Relaxed crystal structures

RbCrUO6 (P21/c), relaxed in r2SCAN+U:
{"group": "P2_1/c", "cell": {"a": 6.986, "b": 8.326, "c": 10.498, "beta": 105.83}, "sites": [["Rb", "4e", 0.0391, 0.2377, 0.3617], ["Cr", "4e", 0.3854, 0.8577, 0.4441], ["U", "4e", 0.4863, 0.0199, 0.1773], ["O", "4e", 0.1562, 0.631, 0.933], ["O", "4e", 0.2218, 0.0611, 0.1205], ["O", "4e", 0.2501, 0.0212, 0.7611], ["O", "4e", 0.419, 0.7092, 0.7864], ["O", "4e", 0.4592, 0.0613, 0.3956], ["O", "4e", 0.4713, 0.659, 0.507]]}

BaCrTeO6 (C2), relaxed in r2SCAN+U:
{"group": "C2", "cell": {"a": 5.218, "b": 8.817, "c": 5.782, "beta": 91.29}, "sites": [["Ba", "2a", 0, 0, 0], ["Cr", "2b", 0, 0.6728, 0.5], ["Te", "2b", 0, 0.3308, 0.5], ["O", "4c", 0.1098, 0.4984, 0.6881], ["O", "4c", 0.1944, 0.192, 0.6894], ["O", "4c", 0.1959, 0.7985, 0.6894]]}
